Relaxed structures from a DFT study of an adlayer of EtCp on Si-terminated CoSi2(111)

They can include metastable forms and reference structures, such as a clean host or a free molecule. Learned potentials proposed many of the starting structures, and made any amorphous part.

A slab (42 C, 36 Co, 54 H and 72 Si atoms), relaxed in rev-vdW-DF2 with the first 54 atoms held:
204
Lattice="11.3475 0 0 -5.6737 9.8272 0 0 0 32.5" pbc="T T F"
Si 0 2.184 6
Si 3.783 2.184 6
Si 7.565 2.184 6
Si -1.891 5.46 6
Si 1.891 5.46 6
Si 5.674 5.46 6
Si -3.782 8.735 6
Si 0 8.735 6
Si 3.783 8.735 6
Co 1.891 1.092 6.772
Co 5.674 1.092 6.772
Co 9.456 1.092 6.772
Co 0 4.368 6.772
Co 3.783 4.368 6.772
Co 7.565 4.368 6.772
Co -1.891 7.643 6.772
Co 1.891 7.643 6.772
Co 5.674 7.643 6.772
Si 0 0 7.544
Si 3.783 0 7.544
Si 7.565 0 7.544
Si -1.891 3.276 7.544
Si 1.891 3.276 7.544
Si 5.674 3.276 7.544
Si -3.783 6.552 7.544
Si 0 6.552 7.544
Si 3.783 6.552 7.544
Si 1.891 1.092 9.088
Si 5.674 1.092 9.088
Si 9.456 1.092 9.088
Si 0 4.368 9.088
Si 3.783 4.368 9.088
Si 7.565 4.368 9.088
Si -1.891 7.643 9.088
Si 1.891 7.643 9.088
Si 5.674 7.643 9.088
Co 0 0 9.861
Co 3.783 0 9.861
Co 7.565 0 9.861
Co -1.891 3.276 9.861
Co 1.891 3.276 9.861
Co 5.674 3.276 9.861
Co -3.783 6.552 9.861
Co 0 6.552 9.861
Co 3.783 6.552 9.861
Si 0 2.184 10.633
Si 3.783 2.184 10.633
Si 7.565 2.184 10.633
Si -1.891 5.46 10.633
Si 1.891 5.46 10.633
Si 5.674 5.46 10.633
Si -3.782 8.735 10.633
Si 0 8.735 10.633
Si 3.783 8.735 10.633
Si 3.799 0.009 12.196
Si 5.674 3.249 12.169
Si -1.864 3.273 12.17
Si 1.899 3.265 12.178
Si 0.026 6.521 12.177
Si 3.786 6.524 12.162
Si 7.575 6.519 12.188
Si -5.635 9.821 12.177
Si 1.887 9.807 12.167
Co 7.579 2.176 12.927
Co 3.797 8.715 12.924
Co 0.013 2.171 12.987
Co 3.777 2.204 12.982
Co 1.923 5.436 12.98
Co 5.646 5.422 12.95
Co -1.873 5.461 12.972
Co -3.739 8.704 12.96
Co -0.012 8.697 12.956
Si 5.681 1.089 13.645
Si 9.45 1.08 13.61
Si 7.564 4.352 13.624
Si 1.899 7.633 13.626
Si 5.679 7.625 13.595
Si 1.902 1.087 13.713
Si 0.018 4.359 13.677
Si 3.773 4.349 13.79
Si -1.874 7.627 13.798
Si 5.599 5.429 15.243
Si 3.825 8.857 15.236
Si 7.53 2.185 15.272
Si 3.75 2.262 15.332
Si -1.815 5.431 15.284
Si 1.959 5.476 15.297
Si 0.014 8.724 15.274
Si -3.78 8.761 15.266
Si 0.078 2.223 15.375
Co 5.66 7.659 15.838
Co 5.625 1.066 15.904
Co 9.484 1.206 15.864
Co 7.558 4.4 15.874
Co 1.964 7.737 15.879
Co 1.904 1.058 16.006
Co 0.082 4.407 15.952
Co 3.767 4.367 16.247
Co -1.863 7.62 16.212
Si 7.51 6.543 16.357
Si 3.785 0.027 16.577
Si 3.763 6.654 16.631
Si 7.647 0.097 16.704
Si 0.175 6.611 16.667
Si 11.228 0.043 16.778
Si 5.78 3.225 16.771
Si -1.876 3.339 16.796
Si 1.813 3.19 17.018
C 5.41 0.869 17.925
H -2.088 5.67 17.932
H 3.834 4.428 17.954
C 3.997 5.58 18.244
H 6.253 5.742 18.202
H 5.491 8.032 18.249
C -1.537 6.541 18.26
C 6.718 0.231 18.441
H 8.03 2.605 18.385
H 4.605 0.289 18.468
C 5.415 2.289 18.503
C -0.117 6.389 18.641
C 5.393 9.089 18.612
H 0.739 2.065 18.738
H 4.409 2.68 18.714
C 8.916 3.204 18.676
H 0.292 5.378 18.706
H 0.929 8.984 18.654
C 5.353 5.763 18.805
H -3.786 9.569 18.918
H 3.184 1.174 19.044
C 1.572 2.763 18.985
H 7.738 5.097 19.116
C -2.082 7.54 19.09
H -3.136 7.802 19.122
H 10.155 1.454 19.426
H 2.052 5.493 19.416
C 3.115 5.678 19.442
H 3.284 8.732 19.424
C -4.741 9.387 19.391
C 8.426 4.347 19.483
C 2.638 1.923 19.598
C 4.311 9.02 19.647
C 6.974 1.01 19.68
C 9.673 2.397 19.657
C 0.09 7.317 19.721
C 6.199 2.124 19.76
C -1.094 7.999 19.998
C 5.264 5.977 20.141
C 1.061 3.525 20.175
H 0.213 4.2 20.153
H 1.034 7.438 20.251
H 7.652 0.672 20.458
C 3.886 5.845 20.56
C -5.055 9.438 20.709
H 4.893 0.117 20.816
H 6.309 3.975 20.802
C 8.846 4.232 20.778
H 6.092 6.211 20.811
C 2.673 2.11 20.939
C 9.603 2.994 20.877
C 4.882 9.171 20.89
C 5.899 2.972 20.955
H 4.807 3.126 20.956
C -1.329 9.021 21.068
H -2.395 9.279 21.061
C 1.65 3.062 21.318
H -2.891 6.19 21.528
H -4.378 9.657 21.533
H 3.312 1.584 21.648
H -1.27 2.627 21.784
H 1.339 5.847 21.848
C -2.889 5.152 21.904
C 3.502 5.693 22.001
H 2.224 9.46 22.076
H 3.485 4.608 22.204
H 7.411 4.941 22.193
H 2.154 7.382 22.189
C 6.337 2.429 22.308
C 4.354 8.999 22.291
H 7.43 2.418 22.403
C 2.167 6.307 22.403
H 5.978 1.401 22.473
H 4.205 7.929 22.476
H 0.146 8.333 22.536
C -0.924 8.574 22.476
H 8.892 1.004 22.585
H 4.316 6.083 22.635
C 3.088 9.748 22.691
C 1.26 3.296 22.751
H 0.433 4.014 22.797
H -1.486 7.684 22.788
H 0.013 1.517 22.996
H -0.999 5.385 22.972
H 5.162 9.29 22.982
H 5.936 3.059 23.119
C -2.032 5.061 23.165
H -1.125 9.374 23.207
H 2.095 3.75 23.313
H 1.692 1.29 23.518
C 0.861 2.012 23.487
H 1.969 6.177 23.478
H -2.001 4.034 23.559
H 2.827 9.534 23.739
H -2.439 5.706 23.959
H 0.574 2.234 24.526

A slab (42 C, 36 Co, 54 H and 72 Si atoms), relaxed in rev-vdW-DF2 with the first 54 atoms held:
204
Lattice="11.3475 0 0 -5.6737 9.8272 0 0 0 32.5" pbc="T T F"
Si 0 2.184 6
Si 3.783 2.184 6
Si 7.565 2.184 6
Si -1.891 5.46 6
Si 1.891 5.46 6
Si 5.674 5.46 6
Si -3.782 8.735 6
Si 0 8.735 6
Si 3.783 8.735 6
Co 1.891 1.092 6.772
Co 5.674 1.092 6.772
Co 9.456 1.092 6.772
Co 0 4.368 6.772
Co 3.783 4.368 6.772
Co 7.565 4.368 6.772
Co -1.891 7.643 6.772
Co 1.891 7.643 6.772
Co 5.674 7.643 6.772
Si 0 0 7.544
Si 3.783 0 7.544
Si 7.565 0 7.544
Si -1.891 3.276 7.544
Si 1.891 3.276 7.544
Si 5.674 3.276 7.544
Si -3.783 6.552 7.544
Si 0 6.552 7.544
Si 3.783 6.552 7.544
Si 1.891 1.092 9.088
Si 5.674 1.092 9.088
Si 9.456 1.092 9.088
Si 0 4.368 9.088
Si 3.783 4.368 9.088
Si 7.565 4.368 9.088
Si -1.891 7.643 9.088
Si 1.891 7.643 9.088
Si 5.674 7.643 9.088
Co 0 0 9.861
Co 3.783 0 9.861
Co 7.565 0 9.861
Co -1.891 3.276 9.861
Co 1.891 3.276 9.861
Co 5.674 3.276 9.861
Co -3.783 6.552 9.861
Co 0 6.552 9.861
Co 3.783 6.552 9.861
Si 0 2.184 10.633
Si 3.783 2.184 10.633
Si 7.565 2.184 10.633
Si -1.891 5.46 10.633
Si 1.891 5.46 10.633
Si 5.674 5.46 10.633
Si -3.782 8.735 10.633
Si 0 8.735 10.633
Si 3.783 8.735 10.633
Si 1.866 3.257 12.142
Si 5.653 3.262 12.135
Si 9.444 3.284 12.147
Si -0.033 6.524 12.139
Si 3.774 6.539 12.14
Si 1.905 9.811 12.118
Si 7.559 6.546 12.156
Si -5.655 9.795 12.161
Si -1.929 9.782 12.153
Co -0.012 8.7 12.885
Co 7.516 2.146 12.99
Co -0.024 2.165 13.039
Co 3.738 2.15 12.996
Co 1.847 5.441 13.017
Co 5.636 5.43 13.042
Co 3.769 8.718 13.039
Co -1.934 5.483 13.08
Co -3.769 8.674 13.141
Si 5.64 1.035 13.486
Si 9.444 1.086 13.521
Si 3.745 4.354 13.537
Si 1.87 7.642 13.505
Si 1.877 1.056 13.596
Si 7.544 4.343 13.561
Si -0.03 4.369 13.554
Si 5.654 7.619 13.585
Si -1.792 7.698 13.772
Si 4.373 2.549 15.193
Si 8.156 2.477 15.197
Si 2.592 5.896 15.245
Si 0.435 8.915 15.154
Si 0.72 2.614 15.267
Si -1.309 5.828 15.317
Si 6.289 5.779 15.293
Si 4.469 9.151 15.278
Si -3.224 9.046 15.412
Co 10.152 1.561 15.624
Co 0.688 4.847 15.635
Co 2.529 8.125 15.62
Co 6.304 1.316 15.657
Co 2.559 1.441 15.739
Co 4.409 4.737 15.677
Co 6.276 7.962 15.732
Co 8.204 4.605 15.777
Co -1.35 7.93 16.274
Si 4.391 0.34 16.426
Si 8.331 0.446 16.567
Si 6.167 3.506 16.555
Si -1.076 3.693 16.616
Si 0.835 6.96 16.639
Si 0.578 0.497 16.68
Si 2.499 3.74 16.676
Si -3.344 6.751 16.741
Si 4.358 7.026 16.709
C 6.091 1.046 17.667
C 8.257 4.246 17.767
H -1.358 5.991 17.922
H 7.565 3.486 18.128
C -0.901 6.951 18.076
H 5.364 0.325 18.151
C 5.795 2.428 18.225
C 7.455 0.605 18.274
H 4.717 2.543 18.361
C -1.777 3.762 18.398
C 7.881 5.562 18.411
H 6.006 8.984 18.448
H 2.565 2.308 18.465
H 4.663 5.701 18.499
C 0.479 0.258 18.604
C 2.386 3.403 18.611
H 6.797 5.574 18.583
C 0.501 6.888 18.577
H 1.763 9.38 18.599
H 9.525 2.69 18.671
C 4.497 6.789 18.674
C -1.528 8.079 18.666
H -2.601 8.239 18.706
H 2.719 0.353 18.923
H 0.833 5.884 18.887
H 6.676 7.426 18.968
H 0.225 2.967 19.117
H 4.444 4.096 19.29
H 9.716 0.271 19.415
C 1.734 0.37 19.379
C 7.565 1.515 19.45
C 5.706 7.257 19.414
C 6.61 2.473 19.493
C 1.159 3.399 19.453
C 10.76 0.479 19.629
C 3.431 3.849 19.562
C -1.7 4.601 19.62
H 2.474 6.363 19.599
C 0.565 7.962 19.567
C -0.62 8.657 19.63
C -2.658 5.557 19.688
C 3.452 6.793 19.746
H 4.507 0.858 20.152
H 8.297 1.369 20.238
H 1.424 8.136 20.21
H 6.245 4.439 20.278
H -0.989 4.41 20.415
C 6.315 3.396 20.64
H -3.121 7.451 20.581
C -1.034 9.697 20.631
C 1.43 0.544 20.691
C 5.411 7.397 20.726
C 1.488 3.674 20.755
C 2.905 3.954 20.806
C -0.006 0.543 20.87
C -2.934 6.408 20.887
H 5.295 3.154 20.982
C 4.02 7.082 20.956
H -2.039 9.408 20.968
H 7.451 6.073 21.307
H 2.134 0.681 21.512
H 6.108 7.69 21.508
H 6.566 0.241 21.591
H 8.289 3.475 21.576
H -0.891 6.659 21.605
H 3.457 4.232 21.702
H 3.129 9.535 21.691
H -0.231 2.953 21.8
H 1.524 6.199 21.812
C 5.526 0.019 21.86
C 7.234 3.338 21.853
C 0.615 3.633 21.979
C -1.883 6.386 21.992
H 0.169 4.626 22.148
H 8.875 1.424 22.161
C 10.776 0.411 22.258
C 9.265 0.427 22.384
H 7.127 2.384 22.385
C 3.514 6.885 22.358
H 1.581 7.861 22.421
H 5.159 0.847 22.487
H -1.812 5.393 22.46
C 2.005 6.859 22.546
H -0.166 8.933 22.471
H 6.965 4.136 22.563
H 3.95 5.934 22.726
H 5.496 9.294 22.678
H -2.15 7.104 22.784
H -0.143 1.19 22.908
H 3.955 7.656 23.012
H 1.879 2.28 23.157
C 1.356 3.242 23.263
H 8.944 0.168 23.405
H 2.106 3.998 23.536
H 1.734 6.506 23.553
H 0.654 3.158 24.106

A slab (36 Co and 72 Si atoms), relaxed in rev-vdW-DF2 with the first 54 atoms held:
108
Lattice="11.3475 0 0 -5.6737 9.8272 0 0 0 32.5" pbc="T T F"
Si 0 2.184 6
Si 3.783 2.184 6
Si 7.565 2.184 6
Si -1.891 5.46 6
Si 1.891 5.46 6
Si 5.674 5.46 6
Si -3.782 8.735 6
Si 0 8.735 6
Si 3.783 8.735 6
Co 1.891 1.092 6.772
Co 5.674 1.092 6.772
Co 9.456 1.092 6.772
Co 0 4.368 6.772
Co 3.783 4.368 6.772
Co 7.565 4.368 6.772
Co -1.891 7.643 6.772
Co 1.891 7.643 6.772
Co 5.674 7.643 6.772
Si 0 0 7.544
Si 3.783 0 7.544
Si 7.565 0 7.544
Si -1.891 3.276 7.544
Si 1.891 3.276 7.544
Si 5.674 3.276 7.544
Si -3.783 6.552 7.544
Si 0 6.552 7.544
Si 3.783 6.552 7.544
Si 1.891 1.092 9.088
Si 5.674 1.092 9.088
Si 9.456 1.092 9.088
Si 0 4.368 9.088
Si 3.783 4.368 9.088
Si 7.565 4.368 9.088
Si -1.891 7.643 9.088
Si 1.891 7.643 9.088
Si 5.674 7.643 9.088
Co 0 0 9.861
Co 3.783 0 9.861
Co 7.565 0 9.861
Co -1.891 3.276 9.861
Co 1.891 3.276 9.861
Co 5.674 3.276 9.861
Co -3.783 6.552 9.861
Co 0 6.552 9.861
Co 3.783 6.552 9.861
Si 0 2.184 10.633
Si 3.783 2.184 10.633
Si 7.565 2.184 10.633
Si -1.891 5.46 10.633
Si 1.891 5.46 10.633
Si 5.674 5.46 10.633
Si -3.782 8.735 10.633
Si 0 8.735 10.633
Si 3.783 8.735 10.633
Si -1.856 3.255 12.193
Si 1.926 3.255 12.193
Si 5.709 3.255 12.193
Si -3.748 6.531 12.193
Si 0.035 6.531 12.193
Si 3.817 6.531 12.193
Si -5.639 9.807 12.193
Si -1.856 9.807 12.193
Si 1.926 9.807 12.193
Co 0.032 2.165 12.938
Co 3.814 2.165 12.938
Co 7.597 2.165 12.938
Co -1.86 5.441 12.938
Co 1.923 5.441 12.938
Co 5.705 5.441 12.938
Co -3.751 8.717 12.938
Co 0.032 8.717 12.938
Co 3.814 8.717 12.938
Si 1.918 1.077 13.713
Si 5.7 1.077 13.713
Si 9.483 1.076 13.713
Si 0.026 4.352 13.713
Si 3.809 4.352 13.713
Si 7.591 4.352 13.713
Si -1.865 7.628 13.713
Si 1.918 7.628 13.713
Si 5.7 7.628 13.713
Si 0.026 2.168 15.256
Si 3.809 2.168 15.256
Si 7.591 2.168 15.256
Si -1.864 5.444 15.256
Si 1.918 5.444 15.255
Si 5.7 5.444 15.255
Si -3.756 8.72 15.256
Si 0.027 8.72 15.256
Si 3.809 8.72 15.256
Co 1.916 1.077 16.015
Co 5.698 1.077 16.015
Co 9.481 1.077 16.016
Co 0.025 4.353 16.015
Co 3.808 4.353 16.015
Co 7.59 4.353 16.015
Co -1.866 7.629 16.015
Co 1.917 7.629 16.015
Co 5.699 7.628 16.015
Si -1.871 3.264 16.694
Si 1.911 3.264 16.695
Si 5.693 3.264 16.695
Si -3.763 6.54 16.695
Si 0.02 6.54 16.694
Si 3.802 6.539 16.695
Si -5.654 9.815 16.694
Si -1.872 9.816 16.695
Si 1.911 9.815 16.695
